Relaxed structures from a DFT study of these cases:
- a regular C-C bond near the interface of SiO2 on the polar faces of 4H-SiC (model 4)
- a regular C-C bond with added H near the interface of SiO2 on the polar faces of 4H-SiC (model 4)

They can include metastable forms and reference structures, such as a clean host or a free molecule. Learned potentials proposed many of the starting structures, and made any amorphous part.

A periodic cell (C92H9O62Si118, charge +1), relaxed in HSE06:
281
Lattice="11.0972 0 0 -0.4268 11.089 0 -0.2095 -0.4619 25.8273" pbc="T T T"
C 10.214 9.214 0.566
C 1.643 0.395 0.73
C 9.736 1.125 0.732
C 6.708 1.92 0.7
C 0.759 3.332 0.727
C 8.882 4.126 0.657
C 7.174 9.962 0.68
C 3.768 2.576 0.847
C 5.921 4.715 0.818
C 2.944 5.536 0.796
C -0.042 6.284 0.779
C 8.046 7.032 0.806
C 5.07 7.738 0.844
C 2.184 8.566 0.775
C 4.179 10.667 0.762
Si 6.317 0.152 1.264
Si 8.449 2.376 1.305
Si 1.681 6.794 1.32
Si 9.769 7.523 1.323
Si 0.803 9.747 1.323
Si 8.918 10.459 1.262
Si 3.348 0.843 1.391
Si 0.349 1.61 1.357
Si 2.477 3.819 1.368
Si 10.592 4.573 1.352
Si 7.625 5.306 1.387
Si 4.645 6.006 1.374
Si 6.771 8.241 1.393
Si 5.444 3.058 1.53
Si 3.841 8.973 1.531
C 6.353 0.129 3.204
C 0.364 1.601 3.246
C 8.471 2.352 3.221
C 10.603 4.561 3.247
C 1.664 6.794 3.233
C 9.765 7.528 3.23
C 0.796 9.728 3.227
C 8.913 10.463 3.188
C 3.356 0.848 3.28
C 2.491 3.815 3.268
C 7.625 5.296 3.276
C 4.658 6.019 3.276
C 6.778 8.259 3.277
C 5.479 3.061 3.365
C 3.812 8.989 3.365
Si 9.751 1.105 3.841
Si 1.643 0.365 3.871
Si 6.782 1.834 3.889
Si 3.76 2.576 3.917
Si 0.783 3.327 3.873
Si 8.904 4.064 3.876
Si 5.926 4.8 3.917
Si 2.933 5.545 3.869
Si -0.052 6.295 3.85
Si 8.063 7.027 3.877
Si 5.089 7.743 3.918
Si 2.077 8.503 3.889
Si 10.185 9.243 3.853
Si 7.206 9.988 3.85
Si 4.233 10.73 3.9
C 9.754 1.104 5.745
C -0.057 6.288 5.746
C 10.186 9.247 5.75
C 1.649 0.369 5.763
C 6.782 1.837 5.783
C 3.777 2.58 5.794
C 0.786 3.324 5.761
C 8.906 4.057 5.766
C 5.927 4.8 5.794
C 2.932 5.546 5.759
C 8.057 7.021 5.769
C 5.079 7.755 5.794
C 2.074 8.507 5.772
C 7.205 9.985 5.753
C 4.229 10.728 5.785
Si 8.06 0.609 6.4
Si 5.072 1.356 6.416
Si 2.067 2.099 6.395
Si 10.18 2.825 6.391
Si 7.206 3.564 6.407
Si 4.21 4.311 6.391
Si 1.219 5.052 6.37
Si 9.335 5.784 6.381
Si 6.351 6.523 6.409
Si 3.36 7.271 6.388
Si 0.366 8.012 6.382
Si 8.482 8.75 6.382
Si 5.506 9.488 6.402
Si 2.512 10.234 6.389
Si 10.611 10.97 6.382
C -0.05 -0.111 8.283
C 8.061 0.607 8.303
C 5.072 1.354 8.32
C 2.071 2.112 8.287
C 10.178 2.823 8.297
C 7.206 3.562 8.309
C 4.212 4.308 8.278
C 1.219 5.052 8.258
C 9.329 5.781 8.276
C 6.338 6.519 8.3
C 3.36 7.273 8.277
C 0.367 8.014 8.279
C 8.482 8.746 8.281
C 5.508 9.485 8.306
C 2.517 10.239 8.284
Si 1.665 0.389 8.89
Si 9.761 1.099 8.931
Si 6.787 1.837 8.928
Si 3.78 2.594 8.902
Si 0.781 3.342 8.9
Si 8.913 4.062 8.923
Si 5.914 4.787 8.906
Si 2.928 5.541 8.867
Si -0.059 6.277 8.874
Si 8.046 7.013 8.885
Si 5.063 7.76 8.912
Si 2.083 8.511 8.882
Si 10.188 9.256 8.889
Si 7.218 9.974 8.926
Si 4.225 10.708 8.925
C 2.924 5.537 10.734
C 1.684 0.409 10.777
C 9.763 1.093 10.846
C 6.796 1.827 10.833
C 3.775 2.598 10.802
C 0.768 3.357 10.794
C 8.91 4.066 10.834
C 5.901 4.77 10.806
C -0.059 6.282 10.751
C 8.037 7.006 10.759
C 5.06 7.754 10.813
C 2.085 8.517 10.764
C 10.2 9.265 10.774
C 7.227 9.968 10.833
C 4.237 10.695 10.838
Si 1.653 6.78 11.332
Si 9.758 7.523 11.318
Si 3.408 0.875 11.404
Si 0.381 1.625 11.404
Si 5.484 3.028 11.414
Si 2.473 3.838 11.397
Si 7.6 5.284 11.412
Si 4.613 6.016 11.386
Si 6.781 8.241 11.419
Si 0.822 9.775 11.363
Si 6.381 0.098 11.463
Si 8.501 2.343 11.474
Si 10.602 4.603 11.48
Si 3.767 8.966 11.465
Si 8.928 10.446 11.506
C 9.735 7.542 13.135
C 1.653 6.802 13.171
C 0.868 9.867 13.214
C 3.534 0.978 13.344
C 0.395 1.65 13.268
C 2.335 3.951 13.271
C 7.526 5.261 13.299
C 4.575 5.988 13.261
C 6.784 8.222 13.311
C 6.406 0.075 13.376
C 8.52 2.353 13.405
C 5.381 2.905 13.355
C 3.746 8.931 13.445
C 10.56 4.668 13.487
C 8.944 10.414 13.535
H 3.05 3.291 13.764
Si 8.099 7.003 13.816
Si 1.711 0.466 13.897
C 4.274 2.118 13.904
Si 5.798 4.751 13.923
Si 2.852 5.603 13.873
Si -0.025 6.526 13.924
Si 5.106 7.664 13.919
Si 1.883 8.476 13.934
Si 10.358 9.13 13.927
Si 9.834 1.093 13.994
Si 6.874 1.766 14.032
Si 0.722 3.375 13.966
Si 8.83 4.133 14.019
Si 4.292 10.629 13.986
Si 7.183 9.892 14.063
H 4.107 2.272 14.976
C 0.371 8.048 15.146
O 8.447 6.956 15.42
O 1.585 0.561 15.532
O 5.611 4.859 15.539
O 2.798 5.521 15.499
O 5.38 7.465 15.53
O 10.1 1.174 15.622
O 6.981 1.877 15.645
O 0.807 3.088 15.601
O 8.58 4.338 15.644
O 4.301 10.61 15.616
O 6.798 9.812 15.685
Si 0.482 1.591 16.186
H 0.347 8.109 16.227
Si 8.454 5.734 16.491
Si 5.593 6.183 16.513
Si 5.497 10.153 16.635
Si 2.888 5.504 17.114
Si 6.751 1.808 17.252
O 7.034 6.005 17.276
O 9.778 5.732 17.395
O 5.51 2.787 17.54
O 1.431 6.073 17.545
O 4.293 6.275 17.473
O 6.31 0.306 17.569
O 0.567 1.493 17.767
O 3.228 4.088 17.821
O 4.888 9.162 17.775
O 8.023 2.023 18.228
Si -0.036 6.206 18.244
O -0.353 7.769 18.546
Si 4.476 3.404 18.618
O 10.509 10.387 19.106
Si 0.245 0.876 19.227
Si 4.578 9.601 19.328
O 3.946 -0.27 19.451
O 3.733 2.283 19.459
O 5.421 4.285 19.616
O 0.018 5.252 19.564
Si -0.024 8.954 19.6
O 1.576 9.001 19.746
O 10.118 1.762 19.821
Si 8.502 1.964 19.798
O 5.951 9.977 20.026
O 1.595 0.929 20.113
Si 3.213 0.966 20.187
O 2.224 6.463 20.236
O 4.009 8.351 20.187
O 7.929 3.376 20.386
Si 2.509 8.014 20.624
O 7.937 0.758 20.73
Si 6.444 3.895 20.831
Si 1.055 5.46 20.773
O 8.255 9.29 20.954
O 10.562 8.489 21.061
Si 7.056 10.343 21.104
O 1.771 4.157 21.414
O 5.8 2.616 21.569
O 3.662 1.094 21.747
O 8.567 6.761 21.728
O 6.541 5.157 21.832
Si 9.154 8.265 21.802
O 0.37 6.19 22.041
O 2.129 8.208 22.199
Si 4.578 2.183 22.508
O 6.542 10.071 22.618
Si 7.475 6.11 22.738
O 3.787 3.533 22.915
Si 2.432 4.37 22.898
Si 1.376 7.025 23.03
O 2.59 5.949 23.298
O 6.623 7.379 23.369
O 9.204 8.564 23.405
Si 6.237 8.942 23.745
O 5.205 1.579 23.881
O 8.207 5.174 23.883
O 4.633 9.037 23.973
O 0.961 1.424 24.133
O 7.657 2.552 24.071
O 10.124 3.288 24.11
O 1.497 3.9 24.101
O -0.012 10.056 24.094
O 2.967 -0.336 24.17
O 0.337 7.468 24.188
Si 10.38 8.679 24.524
Si 8.647 3.745 24.587
Si 1.468 0.007 24.702
Si 0.467 2.849 24.707
Si 6.27 2.289 24.874
Si 3.461 9.631 24.899
O 7.032 9.441 25.068
O 5.745 3.842 25.246
O 2.45 8.339 25.234
H 9.538 0.677 25.461
H 2.766 5.082 25.533
H -0.252 5.81 25.513
H 7.798 6.563 25.543
H 3.629 2.123 25.582
H 4.799 7.287 25.579

A periodic cell (C92H9O62Si118, net moment 1 μB), relaxed in HSE06:
281
Lattice="11.0972 0 0 -0.4268 11.089 0 -0.2095 -0.4619 25.8273" pbc="T T T"
C 10.214 9.212 0.563
C 1.644 0.392 0.729
C 9.736 1.123 0.731
C 6.707 1.917 0.698
C 0.759 3.329 0.726
C 8.881 4.123 0.656
C 7.174 9.958 0.681
C 3.767 2.573 0.846
C 5.92 4.713 0.817
C 2.944 5.533 0.794
C -0.043 6.281 0.777
C 8.045 7.03 0.804
C 5.069 7.735 0.843
C 2.185 8.563 0.775
C 4.179 10.664 0.761
Si 6.316 0.149 1.266
Si 8.447 2.373 1.307
Si 1.681 6.791 1.322
Si 9.768 7.52 1.323
Si 0.803 9.745 1.324
Si 8.917 10.456 1.264
Si 3.348 0.84 1.393
Si 0.348 1.608 1.359
Si 2.477 3.817 1.371
Si 10.591 4.57 1.353
Si 7.624 5.303 1.388
Si 4.644 6.003 1.377
Si 6.77 8.238 1.396
Si 5.444 3.055 1.532
Si 3.841 8.97 1.533
C 6.352 0.128 3.203
C 0.363 1.599 3.245
C 8.47 2.349 3.219
C 10.602 4.558 3.245
C 1.663 6.792 3.232
C 9.764 7.525 3.227
C 0.795 9.726 3.225
C 8.912 10.46 3.187
C 3.356 0.846 3.279
C 2.49 3.813 3.267
C 7.624 5.294 3.274
C 4.657 6.016 3.275
C 6.777 8.257 3.276
C 5.478 3.059 3.364
C 3.811 8.987 3.364
Si 9.749 1.103 3.845
Si 1.642 0.363 3.875
Si 6.781 1.832 3.894
Si 3.759 2.573 3.921
Si 0.782 3.325 3.877
Si 8.903 4.061 3.879
Si 5.925 4.798 3.921
Si 2.933 5.542 3.873
Si -0.053 6.292 3.853
Si 8.062 7.024 3.88
Si 5.087 7.742 3.922
Si 2.076 8.5 3.892
Si 10.184 9.24 3.856
Si 7.204 9.985 3.854
Si 4.232 10.728 3.904
C 9.752 1.102 5.743
C -0.059 6.285 5.744
C 10.184 9.245 5.747
C 1.647 0.368 5.761
C 6.78 1.835 5.782
C 3.776 2.578 5.793
C 0.785 3.321 5.76
C 8.904 4.055 5.764
C 5.925 4.798 5.793
C 2.931 5.544 5.758
C 8.055 7.019 5.766
C 5.077 7.753 5.792
C 2.072 8.505 5.77
C 7.203 9.984 5.751
C 4.227 10.726 5.785
Si 8.058 0.608 6.407
Si 5.07 1.354 6.425
Si 2.067 2.097 6.402
Si 10.179 2.823 6.395
Si 7.205 3.562 6.413
Si 4.209 4.307 6.399
Si 1.218 5.049 6.374
Si 9.334 5.782 6.385
Si 6.349 6.521 6.414
Si 3.359 7.269 6.392
Si 0.364 8.011 6.386
Si 8.479 8.749 6.385
Si 5.503 9.486 6.408
Si 2.51 10.232 6.395
Si 10.61 10.969 6.386
C -0.052 -0.112 8.28
C 8.058 0.606 8.302
C 5.07 1.352 8.322
C 2.071 2.11 8.288
C 10.176 2.821 8.293
C 7.204 3.56 8.308
C 4.211 4.304 8.279
C 1.217 5.05 8.255
C 9.327 5.779 8.273
C 6.336 6.517 8.296
C 3.358 7.272 8.274
C 0.365 8.012 8.276
C 8.479 8.745 8.278
C 5.505 9.485 8.305
C 2.515 10.237 8.282
Si 1.663 0.387 8.898
Si 9.757 1.096 8.937
Si 6.783 1.837 8.943
Si 3.78 2.59 8.923
Si 0.779 3.339 8.905
Si 8.911 4.059 8.93
Si 5.912 4.785 8.916
Si 2.928 5.539 8.871
Si -0.061 6.274 8.878
Si 8.043 7.012 8.889
Si 5.061 7.759 8.917
Si 2.082 8.509 8.887
Si 10.185 9.255 8.893
Si 7.214 9.974 8.933
Si 4.221 10.708 8.939
C 2.923 5.537 10.728
C -0.061 6.279 10.748
C 1.68 0.406 10.773
C 9.759 1.091 10.842
C 6.79 1.83 10.836
C 3.774 2.596 10.816
C 0.764 3.353 10.788
C 8.908 4.064 10.832
C 5.901 4.77 10.803
C 8.035 7.006 10.756
C 5.058 7.753 10.809
C 2.083 8.514 10.76
C 10.196 9.263 10.77
C 7.223 9.968 10.831
C 4.229 10.697 10.84
Si 1.653 6.777 11.333
Si 9.757 7.522 11.318
Si 3.397 0.874 11.445
Si 0.379 1.621 11.408
Si 2.468 3.838 11.403
Si 7.598 5.282 11.415
Si 4.613 6.015 11.39
Si 6.778 8.242 11.422
Si 0.82 9.774 11.363
Si 6.373 0.101 11.476
Si 8.498 2.34 11.485
Si 5.481 3.035 11.457
Si 10.601 4.599 11.484
Si 3.766 8.964 11.474
Si 8.925 10.445 11.51
C 9.734 7.54 13.131
C 1.653 6.797 13.166
C 0.863 9.86 13.207
C 0.39 1.645 13.266
C 2.336 3.946 13.258
C 7.529 5.263 13.296
C 4.576 5.99 13.259
C 6.782 8.223 13.31
C 6.399 0.077 13.376
C 3.523 0.923 13.365
C 8.532 2.345 13.405
C 5.438 2.91 13.379
C 3.752 8.915 13.441
C 10.561 4.665 13.483
C 8.942 10.413 13.53
H 3.082 3.25 13.685
Si 8.096 7.001 13.809
Si 1.728 0.471 13.879
Si 5.789 4.729 13.903
Si 2.854 5.587 13.859
Si -0.024 6.522 13.916
Si 5.097 7.662 13.912
Si 1.89 8.474 13.922
Si 10.359 9.13 13.921
Si 9.831 1.097 13.987
Si 6.846 1.8 14.009
C 4.28 2.105 13.976
Si 0.734 3.37 13.954
Si 8.83 4.123 14.01
Si 4.256 10.644 13.967
Si 7.172 9.903 14.057
H 4.136 2.236 15.045
C 0.374 8.045 15.139
O 8.447 6.959 15.416
O 1.575 0.547 15.522
O 5.617 4.865 15.528
O 2.793 5.521 15.491
O 5.378 7.472 15.527
O 10.095 1.169 15.62
O 7.008 1.87 15.638
O 0.805 3.085 15.595
O 8.587 4.338 15.639
O 4.286 10.558 15.607
O 6.807 9.814 15.687
Si 0.482 1.583 16.165
H 0.351 8.106 16.22
Si 8.452 5.734 16.479
Si 5.597 6.183 16.496
Si 5.489 10.144 16.614
Si 2.894 5.499 17.098
Si 6.752 1.797 17.226
O 7.035 6.007 17.272
O 9.775 5.736 17.395
O 5.533 2.801 17.544
O 1.439 6.071 17.547
O 4.298 6.267 17.466
O 6.277 0.306 17.555
O 0.568 1.491 17.754
O 3.227 4.087 17.822
O 4.903 9.153 17.778
O 8.02 1.99 18.225
Si -0.033 6.204 18.229
O -0.349 7.766 18.549
Si 4.484 3.407 18.604
O 10.513 10.387 19.106
Si 0.249 0.879 19.209
Si 4.583 9.604 19.316
O 3.941 -0.274 19.447
O 3.75 2.283 19.454
O 5.415 4.29 19.621
O 0.023 5.255 19.558
Si -0.02 8.954 19.595
O 1.579 8.999 19.748
O 10.121 1.76 19.815
Si 8.503 1.953 19.785
O 5.945 9.995 20.034
O 1.598 0.936 20.102
Si 3.216 0.969 20.174
O 2.237 6.463 20.241
O 4.017 8.357 20.189
O 7.927 3.367 20.375
Si 2.518 8.017 20.62
O 7.952 0.757 20.744
Si 6.446 3.892 20.822
Si 1.061 5.463 20.763
O 8.245 9.278 20.95
O 10.563 8.496 21.061
Si 7.058 10.344 21.104
O 1.771 4.158 21.41
O 5.803 2.619 21.575
O 3.66 1.096 21.739
O 8.577 6.757 21.732
O 6.551 5.153 21.827
Si 9.156 8.265 21.798
O 0.373 6.191 22.034
O 2.135 8.209 22.198
Si 4.575 2.182 22.503
O 6.547 10.069 22.622
Si 7.481 6.105 22.736
O 3.78 3.529 22.919
Si 2.427 4.37 22.895
Si 1.377 7.026 23.023
O 2.59 5.948 23.297
O 6.627 7.375 23.367
O 9.204 8.569 23.402
Si 6.24 8.938 23.745
O 5.201 1.577 23.878
O 8.211 5.168 23.883
O 4.636 9.032 23.974
O 0.972 1.426 24.133
O 7.654 2.549 24.071
O 10.121 3.274 24.11
O 1.485 3.906 24.095
O -0.013 10.059 24.094
O 2.969 -0.342 24.169
O 0.337 7.471 24.181
Si 10.38 8.68 24.522
Si 8.646 3.738 24.588
Si 1.471 0.006 24.702
Si 0.467 2.847 24.707
Si 6.266 2.286 24.873
Si 3.463 9.626 24.9
O 7.033 9.435 25.069
O 5.743 3.84 25.244
O 2.451 8.335 25.233
H 9.537 0.674 25.46
H 2.765 5.079 25.532
H -0.252 5.808 25.51
H 7.796 6.561 25.541
H 3.627 2.121 25.581
H 4.798 7.284 25.579

A periodic cell (C92H9O62Si118, net moment 1 μB), relaxed in HSE06:
281
Lattice="11.0972 0 0 -0.4268 11.089 0 -0.2095 -0.4619 25.8273" pbc="T T T"
C 10.216 9.212 0.563
C 1.646 0.393 0.729
C 9.738 1.123 0.731
C 6.71 1.917 0.697
C 0.762 3.33 0.725
C 8.884 4.124 0.656
C 7.177 9.959 0.68
C 3.77 2.574 0.846
C 5.923 4.713 0.817
C 2.946 5.534 0.794
C -0.04 6.282 0.777
C 8.048 7.03 0.804
C 5.072 7.736 0.843
C 2.188 8.564 0.774
C 4.182 10.665 0.761
Si 6.319 0.15 1.266
Si 8.45 2.373 1.306
Si 1.683 6.791 1.322
Si 9.771 7.521 1.323
Si 0.806 9.745 1.323
Si 8.92 10.457 1.264
Si 3.35 0.841 1.393
Si 0.351 1.608 1.358
Si 2.48 3.817 1.371
Si 10.594 4.571 1.353
Si 7.627 5.304 1.387
Si 4.647 6.004 1.376
Si 6.773 8.239 1.396
Si 5.447 3.056 1.531
Si 3.844 8.971 1.533
C 6.355 0.128 3.203
C 0.366 1.599 3.244
C 8.473 2.35 3.219
C 10.605 4.559 3.245
C 1.666 6.792 3.232
C 9.767 7.526 3.227
C 0.798 9.726 3.225
C 8.915 10.461 3.187
C 3.358 0.847 3.279
C 2.493 3.813 3.267
C 7.626 5.294 3.274
C 4.66 6.017 3.275
C 6.78 8.257 3.276
C 5.48 3.059 3.363
C 3.814 8.987 3.364
Si 9.752 1.103 3.844
Si 1.645 0.363 3.874
Si 6.783 1.832 3.893
Si 3.762 2.574 3.921
Si 0.785 3.325 3.877
Si 8.906 4.062 3.879
Si 5.928 4.798 3.921
Si 2.936 5.543 3.873
Si -0.05 6.293 3.853
Si 8.065 7.025 3.88
Si 5.09 7.742 3.922
Si 2.079 8.501 3.892
Si 10.187 9.241 3.856
Si 7.207 9.986 3.854
Si 4.235 10.728 3.904
C 9.755 1.102 5.743
C -0.056 6.286 5.743
C 10.187 9.245 5.747
C 1.65 0.368 5.761
C 6.783 1.836 5.782
C 3.779 2.579 5.793
C 0.788 3.321 5.76
C 8.907 4.056 5.764
C 5.928 4.798 5.793
C 2.934 5.544 5.758
C 8.058 7.02 5.766
C 5.08 7.754 5.792
C 2.075 8.506 5.769
C 7.206 9.985 5.751
C 4.23 10.727 5.784
Si 8.061 0.608 6.406
Si 5.073 1.355 6.424
Si 2.07 2.097 6.402
Si 10.181 2.823 6.394
Si 7.207 3.562 6.413
Si 4.212 4.308 6.398
Si 1.221 5.05 6.374
Si 9.337 5.783 6.385
Si 6.352 6.521 6.413
Si 3.362 7.27 6.392
Si 0.367 8.011 6.385
Si 8.482 8.749 6.385
Si 5.506 9.487 6.408
Si 2.513 10.233 6.394
Si 10.613 10.969 6.386
C -0.049 -0.112 8.279
C 8.061 0.607 8.302
C 5.073 1.353 8.322
C 2.074 2.11 8.288
C 10.179 2.821 8.293
C 7.207 3.56 8.308
C 4.214 4.304 8.278
C 1.22 5.05 8.254
C 9.33 5.779 8.273
C 6.339 6.517 8.296
C 3.361 7.272 8.273
C 0.368 8.013 8.276
C 8.482 8.745 8.278
C 5.508 9.485 8.305
C 2.518 10.237 8.282
Si 1.666 0.388 8.898
Si 9.76 1.097 8.936
Si 6.786 1.837 8.943
Si 3.783 2.59 8.923
Si 0.782 3.34 8.905
Si 8.914 4.059 8.929
Si 5.915 4.786 8.915
Si 2.93 5.539 8.871
Si -0.058 6.275 8.877
Si 8.046 7.012 8.889
Si 5.064 7.76 8.917
Si 2.085 8.51 8.886
Si 10.189 9.255 8.892
Si 7.217 9.975 8.933
Si 4.224 10.709 8.938
C 2.926 5.537 10.728
C -0.058 6.279 10.747
C 1.683 0.406 10.772
C 9.762 1.091 10.841
C 6.793 1.83 10.836
C 3.777 2.597 10.816
C 0.767 3.353 10.788
C 8.911 4.065 10.831
C 5.904 4.77 10.802
C 8.038 7.006 10.755
C 5.061 7.754 10.808
C 2.086 8.515 10.759
C 10.199 9.264 10.769
C 7.226 9.969 10.831
C 4.233 10.697 10.84
Si 1.656 6.778 11.332
Si 9.76 7.522 11.317
Si 3.4 0.874 11.444
Si 0.382 1.622 11.408
Si 2.471 3.838 11.403
Si 7.601 5.282 11.414
Si 4.616 6.015 11.389
Si 6.781 8.243 11.421
Si 0.823 9.774 11.363
Si 6.376 0.101 11.476
Si 8.501 2.341 11.484
Si 5.484 3.035 11.457
Si 10.604 4.599 11.484
Si 3.769 8.965 11.474
Si 8.928 10.445 11.51
C 9.738 7.54 13.13
C 1.656 6.798 13.166
C 0.866 9.861 13.207
C 0.393 1.646 13.266
C 2.338 3.946 13.257
C 7.532 5.263 13.295
C 4.579 5.99 13.258
C 6.785 8.223 13.309
C 6.402 0.078 13.376
C 3.527 0.923 13.364
C 8.535 2.346 13.404
C 5.441 2.911 13.378
C 3.755 8.916 13.44
C 10.564 4.665 13.483
C 8.946 10.413 13.53
H 3.084 3.251 13.684
Si 8.1 7.001 13.808
Si 1.731 0.471 13.879
Si 5.792 4.729 13.903
Si 2.857 5.588 13.858
Si -0.02 6.522 13.916
Si 5.101 7.663 13.911
Si 1.894 8.475 13.922
Si 10.362 9.13 13.92
Si 9.835 1.097 13.987
Si 6.849 1.8 14.009
C 4.284 2.105 13.976
Si 0.737 3.37 13.954
Si 8.833 4.124 14.01
Si 4.26 10.644 13.967
Si 7.175 9.903 14.056
H 4.138 2.237 15.045
C 0.377 8.045 15.139
O 8.45 6.96 15.415
O 1.578 0.548 15.522
O 5.62 4.866 15.528
O 2.796 5.522 15.491
O 5.381 7.473 15.527
O 10.099 1.17 15.62
O 7.012 1.87 15.637
O 0.808 3.086 15.594
O 8.591 4.339 15.639
O 4.29 10.558 15.607
O 6.811 9.814 15.687
Si 0.486 1.584 16.165
H 0.353 8.107 16.219
Si 8.456 5.734 16.478
Si 5.6 6.183 16.495
Si 5.493 10.144 16.613
Si 2.897 5.5 17.097
Si 6.756 1.797 17.226
O 7.039 6.007 17.271
O 9.778 5.737 17.394
O 5.536 2.8 17.544
O 1.443 6.071 17.547
O 4.301 6.268 17.466
O 6.281 0.306 17.555
O 0.571 1.492 17.753
O 3.231 4.088 17.821
O 4.907 9.153 17.779
O 8.023 1.99 18.225
Si -0.03 6.205 18.229
O -0.345 7.767 18.549
Si 4.488 3.407 18.603
O 10.516 10.388 19.106
Si 0.252 0.881 19.209
Si 4.585 9.606 19.316
O 3.943 -0.273 19.444
O 3.752 2.284 19.454
O 5.419 4.29 19.62
O 0.026 5.256 19.558
Si -0.018 8.955 19.594
O 1.581 9.001 19.748
O 10.125 1.762 19.814
Si 8.507 1.954 19.785
O 5.945 9.999 20.035
O 1.601 0.937 20.102
Si 3.219 0.97 20.173
O 2.239 6.465 20.24
O 4.019 8.359 20.189
O 7.931 3.368 20.375
Si 2.52 8.018 20.621
O 7.957 0.757 20.744
Si 6.449 3.893 20.821
Si 1.063 5.464 20.762
O 8.246 9.277 20.949
O 10.565 8.497 21.06
Si 7.061 10.345 21.105
O 1.773 4.159 21.41
O 5.806 2.619 21.573
O 3.664 1.095 21.738
O 8.58 6.757 21.732
O 6.554 5.153 21.827
Si 9.158 8.265 21.797
O 0.376 6.192 22.033
O 2.138 8.21 22.198
Si 4.579 2.183 22.502
O 6.551 10.07 22.622
Si 7.484 6.106 22.735
O 3.784 3.53 22.916
Si 2.431 4.37 22.894
Si 1.38 7.026 23.023
O 2.592 5.949 23.297
O 6.63 7.375 23.366
O 9.207 8.569 23.401
Si 6.244 8.938 23.744
O 5.204 1.578 23.877
O 8.214 5.169 23.883
O 4.639 9.033 23.974
O 0.974 1.426 24.132
O 7.657 2.549 24.07
O 10.124 3.275 24.11
O 1.49 3.905 24.095
O -0.01 10.059 24.093
O 2.971 -0.341 24.168
O 0.34 7.471 24.181
Si 10.383 8.681 24.522
Si 8.649 3.739 24.588
Si 1.473 0.006 24.702
Si 0.47 2.847 24.706
Si 6.269 2.286 24.872
Si 3.466 9.627 24.9
O 7.037 9.435 25.069
O 5.745 3.84 25.244
O 2.454 8.335 25.232
H 9.539 0.675 25.46
H 2.768 5.08 25.531
H -0.249 5.808 25.51
H 7.798 6.562 25.541
H 3.629 2.121 25.581
H 4.801 7.284 25.579
